Relaxed structures from a DFT study of an O vacancy near the interface of amorphous HfO2 on amorphous InGa3Zn2O8

They can include metastable forms and reference structures, such as a clean host or a free molecule. Learned potentials proposed many of the starting structures, and made any amorphous part.

A periodic cell (Ga30Hf40In10O159Zn20, charge +1, net moment 1 μB), relaxed in HSE06:
259
Lattice="11 0 0 0 11 0 0 0 25.96" pbc="T T T"
O 6.272 8.392 0.004
Ga 0.836 4.792 0.159
O 0.653 1.327 0.424
Ga 1.793 9.327 0.577
O 4.486 5.742 0.721
O 4.253 10.958 0.687
O 10.286 5.791 0.888
O 0.457 8.07 0.865
O 3.43 8.436 0.891
Zn 4.739 1.824 1.13
In 9.793 2.404 1.111
O 7.743 9.937 1.284
O 1.812 5.483 1.64
O 7.215 5.74 1.555
Zn 7.071 7.886 1.738
Zn 7.329 0.81 1.751
In 9.793 9.743 1.838
Zn 5.703 4.553 2.041
O 1.052 10.339 1.964
Ga 4.501 9.736 2.106
Ga 1.397 1.261 2.18
O 6.228 2.592 2.17
O 3.137 1.993 2.26
Ga 0.508 6.73 2.255
O 8.973 7.709 2.333
O 0.588 3.014 2.402
In 3.455 6.736 2.438
O 9.366 0.814 2.471
O 8.905 3.692 2.535
Ga 8.87 5.578 2.513
Zn 2.607 3.831 2.703
O 5.228 8.033 2.834
O 5.771 0.016 2.983
O 1.72 7.811 3.131
O 4.229 4.897 3.354
O 10.562 5.77 3.523
O 3.35 10.108 3.5
Zn 7.553 2.868 3.635
Ga 1.506 9.612 3.731
Zn 4.023 0.945 3.779
Ga 0.145 4.053 3.896
O 10.268 9.584 3.963
O 1.156 0.723 4.09
O 8.122 6.008 4.255
In 10.071 0.751 4.504
In 9.004 7.912 4.481
Ga 6.733 10.628 4.484
O 1.882 4.294 4.553
Ga 5.416 7.853 4.701
O 7.066 8.862 4.686
O 8.016 0.939 4.941
O 3.477 6.899 4.873
O 10.232 2.945 5.038
O 6.598 3.536 5.117
Ga 3.456 5.053 5.148
O 3.651 1.943 5.314
Ga 7.19 5.173 5.564
O 1.579 9.275 5.575
O 5.89 6.434 5.727
O 5.849 0.247 5.969
In 1.861 1.239 6.04
Ga 2.747 8.022 6.118
Zn 5.045 2.889 6.19
O 4.551 8.695 6.325
O 9.69 7.885 6.435
O 10.776 0.311 6.544
Zn 10.982 9.301 6.676
Ga 7.45 1.113 6.765
Ga 10.406 3.392 6.809
O 4.062 4.534 6.821
Ga 4.709 10.383 7.094
O 1.001 2.622 7.332
O 10.504 5.14 7.288
O 7.918 5.181 7.282
Zn 5.63 7.248 7.412
O 2.991 10.993 7.387
O 6.308 2.313 7.59
O 9.06 2.315 7.588
Ga 9.086 6.612 7.618
O 2.004 7.452 7.693
O 8.292 10.767 7.799
Ga 9.915 0.625 8.214
O 7.371 7.654 8.242
Zn 0.878 5.921 8.262
O 5.757 10.394 8.583
In 7.66 3.611 8.711
O 0.357 9.864 8.658
Ga 4.195 4.694 8.752
O 4.508 6.679 8.885
Ga 7.413 9.426 8.852
Ga 2.166 10.373 8.918
Zn 1.735 2.696 9.031
O 3.734 2.91 9.137
Zn 5.512 1.476 9.174
O 10.153 6.925 9.199
Ga 2.806 7.418 9.425
O 5.981 4.658 9.549
O 2.322 5.508 9.576
O 3.42 9.198 9.582
O 1.947 0.819 9.988
Ga 10.679 8.739 10.01
O 9.907 1.018 10.052
O 7.161 2.075 10.134
O 8.904 9.362 10.137
In 6.311 6.657 10.169
O 8.8 4.193 10.49
O 6.38 8.85 10.487
O 1.293 7.895 10.579
Ga 9.51 5.899 10.674
Ga 4.817 9.88 10.694
O 4.816 0.696 10.755
O 1.057 3.21 10.75
Ga 8.305 0.942 11.007
In 3.365 2.067 11.142
Zn 0.498 0.534 11.186
O 8.118 6.903 11.18
Ga 1.799 4.883 11.367
Zn 7.237 3.476 11.662
O 3.469 4.083 11.679
O 10.955 5.414 11.662
Ga 7.903 8.839 11.684
O 0.073 9.679 11.841
O 5.158 6.635 11.892
In 10.301 3.161 12.043
O 7.641 10.722 12.207
O 4.443 9.368 12.403
O 8.418 2.089 12.517
Ga 4.742 5.027 12.528
Ga 1.117 8.124 12.475
O 2.058 6.417 12.787
O 2.923 1.119 12.92
O 0.104 1.35 12.929
O 6.024 3.84 13.052
Zn 5.659 8.06 13.18
O 1.203 3.829 13.336
O 10.569 7.513 13.405
O 7.558 8.297 13.381
Zn 10.373 10.479 13.466
Zn 3.401 10.325 13.597
O 9.575 4.326 13.682
Hf 0.173 5.604 13.819
Hf 7.417 0.86 14.072
Hf 1.747 2.135 14.119
O 2.093 8.698 14.055
O 4.205 5.295 14.311
Zn 8.952 7.635 14.517
Hf 3.12 6.965 14.65
O 8.872 10.746 14.734
O 5.728 1.881 14.917
O 4.899 7.922 14.967
Hf 5.29 3.829 15.161
O 6.178 10.497 15.245
O 0.303 10.563 15.158
O 8.556 2.187 15.32
O 1.596 5.756 15.29
O 3.075 10.847 15.45
O 3.156 2.907 15.483
Hf 8.838 4.221 15.604
O 6.996 4.967 15.556
O 10.004 5.957 15.579
O 0.684 1.954 15.829
Hf 9.969 0.874 16.098
O 8.003 7.883 16.18
Hf 1.561 9.457 16.165
Hf 4.762 0.596 16.298
Hf 6.174 8.756 16.366
O 2.659 7.666 16.587
O 10.959 8.099 16.787
O 10.989 4.06 16.93
Hf 0.623 6.181 17.001
Hf 1.914 2.965 17.18
O 5.308 3.982 17.166
O 4.762 9.789 17.463
O 10.014 10.41 17.54
O 8.421 4.346 17.592
O 5.468 7.221 17.609
O 6.079 1.194 17.742
Hf 6.764 5.596 17.807
Hf 9.089 8.493 17.808
O 3.546 1.784 17.886
O 2.153 10.051 17.947
O 9.571 1.858 17.953
O 2.137 4.82 18.01
O 7.399 9.646 18.049
Hf 3.647 8.105 18.409
O 1.099 1.684 18.621
Hf 10.049 3.724 18.718
O 8.195 6.828 18.703
Hf 5.305 2.816 18.857
O 10.751 5.791 18.856
O 1.682 7.545 19.074
Hf 10.285 0.439 19.214
Hf 6.655 0.076 19.375
Hf 2.75 0.458 19.367
O 6.092 4.755 19.463
O 3.815 6.406 19.625
O 10.093 8.426 19.604
O 7.017 2.174 19.884
Hf 1.76 5.619 19.895
O 4.731 0.959 20.043
O 3.548 9.445 20.025
O 8.849 4.495 20.143
O 8.581 10.971 20.233
O 0.612 3.857 20.288
O 0.881 10.729 20.252
Hf 9.425 6.46 20.421
O 4.214 3.424 20.465
Hf 0.891 8.722 20.574
O 6.297 9.83 20.978
Hf 4.726 5.339 21.15
O 2.402 1.611 21.186
Hf 7.651 3.37 21.346
O 0.386 6.734 21.29
O 8.118 7.692 21.368
Hf 0.547 2.299 21.549
O 2.66 5.55 21.715
Hf 4.474 9.063 21.847
Hf 8.215 9.64 21.857
Hf 4.246 1.999 22.026
O 6.611 4.96 21.979
O 5.316 7.197 21.98
O 10.348 9.425 22.009
O 2.347 8.409 22.061
O 9.395 2.823 22.261
O 9.104 5.646 22.437
O 6.387 2.177 22.612
O 4.311 10.962 22.559
O 4.273 3.926 22.935
Hf 7.246 6.682 22.953
Hf 1.683 6.76 23.049
O 0.79 3.463 23.137
O 0.447 0.931 23.262
O 7.173 8.742 23.459
O 8.741 10.733 23.543
Hf 9.879 4.247 23.64
Hf 10.748 10.131 23.814
O 0.44 8.182 24.012
O 4.252 8.879 24.005
O 3.247 1.667 24.076
O 0.314 5.742 24.431
O 3.119 6.322 24.391
O 8.052 3.862 24.527
O 5.808 5.938 24.476
Hf 6.889 2.168 24.59
Hf 3.935 10.793 24.59
Hf 1.352 2.108 24.693
O 8.444 6.714 24.726
O 6.068 0.25 24.762
Hf 4.101 4.495 24.797
O 1.893 10.299 24.979
Hf 7.54 9.895 25.142
Hf 10.219 7.302 25.365
Hf 4.653 7.428 25.366
O 10.65 3.436 25.452
O 2.331 3.787 25.512
O 9.641 9.375 25.502
O 5.366 3.029 25.552
Zn 7.352 5.352 25.654
O 8.185 1.403 25.952

A periodic cell (Ga30Hf40In10O159Zn20), relaxed in HSE06:
259
Lattice="11 0 0 0 11 0 0 0 25.96" pbc="T T T"
O 6.239 8.407 0.014
Ga 0.819 4.826 0.153
O 0.634 1.355 0.409
Ga 1.775 9.35 0.567
O 4.472 5.755 0.725
O 4.228 10.975 0.686
O 10.252 5.825 0.913
O 0.431 8.102 0.862
O 3.409 8.446 0.898
Zn 4.714 1.847 1.099
In 9.772 2.417 1.103
O 7.714 9.956 1.283
O 1.79 5.501 1.642
O 7.19 5.771 1.582
Zn 7.3 0.829 1.725
Zn 7.053 7.911 1.743
In 9.772 9.768 1.825
Zn 5.675 4.573 2.03
O 1.04 10.362 1.961
Ga 4.478 9.747 2.098
Ga 1.384 1.276 2.161
O 6.201 2.609 2.157
O 3.123 2.01 2.253
Ga 0.486 6.754 2.251
O 8.96 7.743 2.336
O 0.577 3.022 2.41
In 3.438 6.75 2.433
O 9.351 0.829 2.47
O 8.896 3.707 2.537
Ga 8.866 5.595 2.5
Zn 2.586 3.845 2.701
O 5.209 8.047 2.843
O 5.755 0.028 2.981
O 1.702 7.825 3.133
O 4.209 4.906 3.356
O 10.554 5.788 3.533
O 3.334 10.121 3.499
Zn 7.529 2.888 3.61
Ga 1.49 9.626 3.732
Zn 4.014 0.959 3.761
Ga 0.134 4.069 3.896
O 10.271 9.599 3.962
O 1.15 0.727 4.095
O 8.122 6.025 4.25
In 10.066 0.763 4.501
In 9.01 7.924 4.481
Ga 6.726 10.626 4.47
O 1.87 4.304 4.563
Ga 5.412 7.851 4.704
O 7.063 8.861 4.686
O 8.012 0.929 4.944
O 3.471 6.904 4.878
O 10.234 2.95 5.039
O 6.594 3.544 5.107
Ga 3.447 5.057 5.153
O 3.652 1.941 5.311
Ga 7.198 5.178 5.551
O 1.583 9.275 5.585
O 5.886 6.427 5.726
O 5.846 0.229 5.968
In 1.872 1.216 6.039
Ga 2.753 8.022 6.133
Zn 5.044 2.895 6.181
O 4.561 8.683 6.341
O 9.704 7.878 6.435
O 10.78 0.302 6.556
Zn 10.99 9.296 6.693
Ga 7.428 1.09 6.759
Ga 10.434 3.391 6.806
O 4.057 4.53 6.829
Ga 4.728 10.367 7.113
O 1.023 2.61 7.332
O 10.538 5.135 7.295
O 7.945 5.179 7.261
Zn 5.655 7.236 7.418
O 3.01 10.976 7.389
O 6.309 2.311 7.575
O 9.072 2.32 7.57
Ga 9.115 6.604 7.62
O 2.044 7.424 7.714
O 8.29 10.756 7.787
Ga 9.895 0.644 8.194
O 7.397 7.642 8.24
Zn 0.92 5.894 8.281
O 5.769 10.39 8.605
In 7.682 3.605 8.675
O 0.406 9.799 8.662
Ga 4.21 4.676 8.768
O 4.543 6.66 8.894
Ga 7.44 9.413 8.861
Ga 2.196 10.331 8.915
Zn 1.78 2.659 9.024
Zn 5.474 1.53 9.187
O 3.771 2.885 9.155
O 10.196 6.897 9.205
Ga 2.848 7.39 9.453
O 6.017 4.646 9.554
O 2.369 5.468 9.598
O 3.454 9.175 9.601
O 1.957 0.782 9.972
O 9.899 0.994 10.023
Ga 10.723 8.694 10.019
O 7.177 2.063 10.097
O 8.95 9.321 10.127
In 6.325 6.649 10.195
O 8.868 4.17 10.437
O 6.43 8.846 10.49
O 1.335 7.836 10.605
Ga 9.557 5.877 10.68
Ga 4.863 9.889 10.691
O 4.825 0.709 10.775
O 1.125 3.155 10.76
Ga 8.315 0.955 11.02
Zn 0.481 0.465 11.127
In 3.318 2.009 11.208
O 8.149 6.865 11.173
Ga 1.844 4.813 11.404
Zn 7.247 3.495 11.559
O 3.535 4.034 11.696
O 10.985 5.344 11.687
Ga 7.961 8.82 11.685
O 5.097 6.694 11.874
O 0.101 9.621 11.854
In 10.29 3.172 12.041
O 7.721 10.701 12.218
O 4.537 9.39 12.409
O 8.372 2.126 12.502
Ga 4.718 5.082 12.532
Ga 1.148 8.059 12.498
O 10.996 1.314 12.808
O 2.122 6.347 12.828
O 2.828 0.966 12.927
O 6.219 4.134 12.964
Zn 5.711 8.072 13.205
O 1.284 3.737 13.337
O 10.607 7.429 13.405
O 7.617 8.256 13.372
Zn 10.409 10.441 13.474
Zn 3.466 10.245 13.646
O 9.716 4.241 13.801
Hf 0.275 5.548 13.87
Hf 7.441 0.831 14.101
Hf 1.566 1.948 14.101
O 2.116 8.648 14.068
O 4.316 5.281 14.378
Zn 8.933 7.476 14.543
O 5.75 2.052 14.72
Hf 3.196 6.968 14.723
O 8.96 10.717 14.744
Hf 5.761 4.051 15.034
O 4.942 7.979 14.99
O 0.582 10.855 15.05
O 8.486 2.164 15.336
O 6.154 10.652 15.291
O 1.684 5.71 15.372
O 3.038 2.446 15.495
O 3.328 10.601 15.55
O 7.345 5.103 15.566
O 10.097 5.982 15.61
O 0.4 2.247 15.747
Hf 9.15 4.119 15.799
Hf 9.968 0.886 16.122
Hf 4.625 1.017 16.124
O 7.983 7.952 16.174
Hf 1.583 9.504 16.18
Hf 6.19 8.899 16.451
O 2.716 7.718 16.61
O 0.015 8.14 16.715
O 5.429 3.983 17.018
O 10.977 4.157 17.048
Hf 1.847 3.019 17.133
Hf 0.695 6.232 17.08
O 10.206 10.433 17.5
O 5.966 1.248 17.631
O 5.5 7.227 17.558
O 8.441 4.304 17.688
Hf 6.871 5.659 17.792
Hf 9.172 8.552 17.754
O 3.529 1.923 17.896
O 9.513 1.875 17.894
O 4.985 9.747 17.948
O 7.542 9.766 17.935
O 2.204 10.101 17.924
O 2.186 4.845 18.031
Hf 3.696 8.123 18.447
O 1.091 1.775 18.497
O 8.265 6.885 18.668
Hf 5.289 2.889 18.793
Hf 10.076 3.658 18.88
O 10.784 5.796 18.914
O 1.674 7.539 19.009
Hf 6.431 10.989 19.23
Hf 2.674 0.546 19.328
Hf 10.095 0.496 19.277
O 6.068 4.814 19.399
O 10.142 8.456 19.562
O 3.84 6.482 19.669
O 6.917 2.152 19.817
Hf 1.771 5.632 19.924
O 4.632 0.97 20.014
O 3.287 9.448 20.111
O 8.856 4.542 20.217
O 0.787 10.819 20.19
O 8.401 10.939 20.189
O 4.215 3.464 20.442
O 0.668 3.901 20.356
Hf 9.464 6.52 20.428
Hf 0.973 8.798 20.517
O 6.168 9.782 20.918
O 2.346 1.648 21.163
Hf 4.746 5.357 21.157
Hf 7.627 3.308 21.285
O 0.418 6.807 21.273
O 8.072 7.715 21.326
Hf 0.458 2.278 21.517
O 2.672 5.604 21.739
Hf 8.117 9.66 21.809
O 6.642 4.956 21.949
Hf 4.396 9.071 21.863
O 10.28 9.485 21.947
Hf 4.198 2.015 21.981
O 5.293 7.206 22.008
O 2.29 8.459 22.144
O 9.257 2.836 22.388
O 9.151 5.759 22.479
O 6.345 2.186 22.591
O 4.274 10.983 22.55
O 4.261 3.943 22.915
Hf 7.239 6.698 22.938
O 0.684 3.486 23.144
Hf 1.633 6.787 23.055
O 0.409 0.939 23.251
O 7.124 8.749 23.445
O 8.668 10.745 23.514
Hf 9.816 4.287 23.664
Hf 10.666 10.15 23.756
O 0.35 8.208 23.984
O 4.236 8.912 24.013
O 3.197 1.696 24.052
O 3.085 6.347 24.403
O 0.298 5.785 24.474
O 5.775 5.954 24.466
Hf 6.881 2.197 24.558
O 8.002 3.915 24.599
Hf 3.898 10.833 24.58
Hf 1.302 2.153 24.66
O 6.042 0.279 24.767
Hf 4.078 4.511 24.772
O 8.393 6.757 24.753
O 1.888 10.304 24.973
Hf 7.496 9.904 25.128
Hf 10.175 7.338 25.37
Hf 4.624 7.445 25.352
O 5.338 3.036 25.525
O 10.62 3.479 25.474
O 2.308 3.813 25.499
O 9.596 9.412 25.495
Zn 7.298 5.399 25.677
O 8.166 1.423 25.941

A periodic cell (Ga30Hf40In10O159Zn20), relaxed in HSE06:
259
Lattice="11 0 0 0 11 0 0 0 25.96" pbc="T T T"
O 6.231 8.425 0.017
Ga 0.837 4.846 0.147
O 0.635 1.352 0.375
Ga 1.781 9.363 0.557
O 4.486 5.751 0.732
O 4.275 10.991 0.661
O 10.257 5.842 0.92
O 0.453 8.106 0.851
O 3.413 8.462 0.908
Zn 4.761 1.889 0.99
In 9.754 2.437 1.095
O 7.709 9.969 1.29
O 1.805 5.509 1.636
Zn 7.294 0.853 1.691
O 7.171 5.843 1.682
Zn 7.058 7.963 1.765
In 9.776 9.795 1.82
O 1.037 10.379 1.948
Ga 1.399 1.29 2.129
O 6.211 2.622 2.135
Zn 5.687 4.582 2.062
Ga 4.486 9.772 2.087
O 3.146 2.03 2.184
Ga 0.497 6.768 2.248
O 8.987 7.773 2.348
O 0.581 3.021 2.391
In 3.448 6.763 2.446
O 9.345 0.853 2.465
O 8.9 3.729 2.539
Ga 8.878 5.618 2.525
Zn 2.601 3.849 2.687
O 5.202 8.073 2.856
O 5.765 0.05 2.974
O 1.709 7.843 3.134
O 4.211 4.91 3.362
O 10.581 5.79 3.529
O 3.333 10.163 3.474
Zn 7.54 2.888 3.605
Zn 4.035 1.007 3.705
Ga 1.501 9.65 3.725
Ga 0.142 4.066 3.881
O 10.283 9.629 3.966
O 1.162 0.747 4.083
O 8.176 6.04 4.294
In 10.078 0.781 4.496
In 9.027 7.953 4.49
Ga 6.733 10.644 4.46
O 1.879 4.282 4.553
Ga 5.426 7.868 4.708
O 7.074 8.879 4.678
O 8.02 0.943 4.944
O 3.464 6.895 4.881
O 10.238 2.956 5.033
O 6.601 3.56 5.094
Ga 3.446 5.05 5.154
O 3.675 1.952 5.283
Ga 7.211 5.188 5.556
O 1.596 9.288 5.58
O 5.894 6.435 5.718
O 5.858 0.229 5.969
In 1.895 1.236 6.021
Ga 2.75 8.02 6.126
Zn 5.061 2.899 6.17
O 4.562 8.685 6.335
O 9.715 7.893 6.447
O 10.792 0.315 6.56
Zn 0.002 9.312 6.688
Ga 7.435 1.088 6.759
Ga 10.443 3.393 6.8
O 4.065 4.526 6.829
Ga 4.733 10.37 7.107
O 1.043 2.627 7.317
O 10.539 5.138 7.287
O 7.942 5.181 7.274
Zn 5.653 7.232 7.416
O 3.019 10.992 7.385
O 6.316 2.312 7.574
O 9.084 2.325 7.575
Ga 9.119 6.605 7.617
O 2.045 7.421 7.71
O 8.295 10.758 7.79
Ga 9.9 0.646 8.195
O 7.397 7.642 8.234
Zn 0.923 5.889 8.275
O 5.771 10.386 8.603
In 7.685 3.6 8.68
O 0.41 9.794 8.664
Ga 4.211 4.666 8.766
O 4.543 6.654 8.892
Ga 7.442 9.409 8.857
Ga 2.199 10.332 8.903
Zn 1.778 2.653 9.021
Zn 5.475 1.527 9.186
O 3.771 2.875 9.155
O 10.196 6.887 9.209
Ga 2.847 7.385 9.448
O 6.013 4.636 9.558
O 2.369 5.461 9.596
O 3.452 9.172 9.593
O 1.952 0.775 9.97
O 9.901 0.986 10.028
Ga 10.723 8.682 10.013
O 7.177 2.053 10.102
O 8.948 9.312 10.126
In 6.322 6.64 10.194
O 8.865 4.156 10.447
O 6.428 8.835 10.487
O 1.335 7.822 10.605
Ga 9.555 5.863 10.68
Ga 4.861 9.879 10.683
O 4.824 0.699 10.774
O 1.125 3.148 10.76
Ga 8.314 0.94 11.022
Zn 0.481 0.44 11.129
In 3.313 1.996 11.205
O 8.146 6.854 11.171
Ga 1.844 4.806 11.401
Zn 7.251 3.478 11.573
O 3.532 4.017 11.701
O 10.976 5.325 11.694
Ga 7.958 8.805 11.682
O 5.1 6.668 11.88
O 0.094 9.597 11.857
In 10.292 3.149 12.044
O 7.722 10.685 12.221
O 4.531 9.368 12.398
O 8.374 2.104 12.51
Ga 4.727 5.054 12.534
Ga 1.138 8.032 12.497
O 10.996 1.288 12.813
O 2.113 6.319 12.825
O 2.821 0.945 12.921
O 6.223 4.108 12.984
Zn 5.706 8.056 13.203
O 1.274 3.711 13.343
O 10.601 7.406 13.417
O 7.612 8.241 13.371
Zn 10.397 10.42 13.474
Zn 3.455 10.22 13.631
O 9.709 4.205 13.816
Hf 0.261 5.519 13.875
Hf 7.441 0.803 14.106
Hf 1.568 1.928 14.103
O 2.112 8.613 14.064
O 4.306 5.243 14.381
Zn 8.931 7.468 14.543
O 5.753 2.023 14.728
Hf 3.189 6.926 14.717
O 8.952 10.687 14.754
O 4.935 7.937 14.987
Hf 5.744 4.016 15.053
O 0.554 10.802 15.064
O 6.147 10.611 15.279
O 8.491 2.13 15.358
O 1.671 5.678 15.37
O 3.044 2.429 15.49
O 3.308 10.572 15.532
O 7.332 5.056 15.6
O 10.088 5.947 15.621
O 0.409 2.194 15.76
Hf 9.141 4.09 15.816
Hf 9.964 0.845 16.139
Hf 4.623 0.968 16.115
O 7.98 7.907 16.177
Hf 1.578 9.45 16.159
Hf 6.182 8.856 16.448
O 2.712 7.667 16.606
O 0.006 8.103 16.724
O 5.415 3.97 17.047
Hf 1.845 2.977 17.136
O 10.967 4.112 17.057
Hf 0.685 6.191 17.083
O 10.166 10.391 17.524
O 5.967 1.21 17.609
O 5.503 7.185 17.573
O 8.449 4.271 17.725
Hf 6.861 5.604 17.82
Hf 9.156 8.502 17.766
O 9.52 1.836 17.929
O 3.524 1.87 17.873
O 4.955 9.713 17.914
O 7.518 9.704 17.938
O 2.19 10.037 17.907
O 2.177 4.812 18.019
Hf 3.689 8.078 18.44
O 1.093 1.725 18.503
O 8.256 6.83 18.696
Hf 5.277 2.831 18.795
Hf 10.085 3.618 18.9
O 10.77 5.752 18.928
O 1.666 7.5 19.01
Hf 6.429 10.961 19.226
Hf 10.099 0.446 19.294
Hf 2.7 0.475 19.293
O 6.139 4.722 19.458
O 10.132 8.413 19.57
O 3.833 6.418 19.657
O 6.913 2.089 19.791
Hf 1.766 5.599 19.92
O 4.641 0.928 19.972
O 3.293 9.405 20.096
O 0.801 10.776 20.19
O 8.397 10.897 20.176
O 0.717 3.841 20.321
O 8.918 4.451 20.318
O 4.21 3.441 20.441
Hf 9.456 6.486 20.456
Hf 0.963 8.758 20.522
O 6.162 9.762 20.917
O 2.388 1.579 21.093
Hf 4.706 5.339 21.193
Hf 7.504 3.321 21.259
O 0.397 6.773 21.282
O 8.066 7.697 21.334
Hf 0.574 2.202 21.463
O 2.643 5.588 21.744
Hf 8.11 9.643 21.81
Hf 4.385 9.065 21.864
O 10.274 9.462 21.941
Hf 4.196 2.015 22.008
O 6.595 4.955 22.004
O 5.269 7.2 22.005
O 2.28 8.436 22.139
O 6.196 2.164 22.509
O 9.099 5.741 22.513
O 4.248 10.975 22.532
O 8.681 2.786 22.826
O 4.213 3.975 22.906
Hf 7.212 6.717 22.961
O 0.452 3.418 23.078
Hf 1.622 6.771 23.074
O 0.431 0.909 23.208
O 7.112 8.762 23.446
O 8.672 10.744 23.498
Hf 10.668 10.141 23.747
Hf 9.686 4.3 23.764
O 3.157 1.707 24.01
O 0.346 8.205 23.985
O 4.241 8.928 24.016
Hf 7.084 2.221 24.396
O 3.08 6.358 24.41
O 0.274 5.78 24.474
O 5.765 5.983 24.472
Hf 1.257 2.172 24.638
Hf 3.919 10.861 24.563
O 6.08 0.326 24.707
Hf 4.124 4.494 24.784
O 8.384 6.778 24.767
O 8.015 3.985 24.927
O 1.912 10.305 24.964
Hf 7.488 9.939 25.129
O 5.412 3.019 25.402
O 2.304 3.824 25.44
Hf 10.171 7.351 25.381
Hf 4.602 7.465 25.36
O 10.646 3.49 25.494
O 9.601 9.427 25.497
Zn 7.234 5.51 25.773
O 8.209 1.365 25.89
